Relaxed crystal structures

Cu2Ga2TeS3 (C2), relaxed in r2SCAN+rVV10:
{"group": "C2", "cell": {"a": 12.096, "b": 5.458, "c": 5.488, "beta": 116.31}, "sites": [["Cu", "4c", 0.1386, 0, 0.8627], ["Ga", "4c", 0.1301, 0.5424, 0.396], ["Te", "2a", 0, 0.2587, 0], ["S", "2b", 0, 0.781, 0.5], ["S", "4c", 0.2499, 0.2774, 0.7466]]}
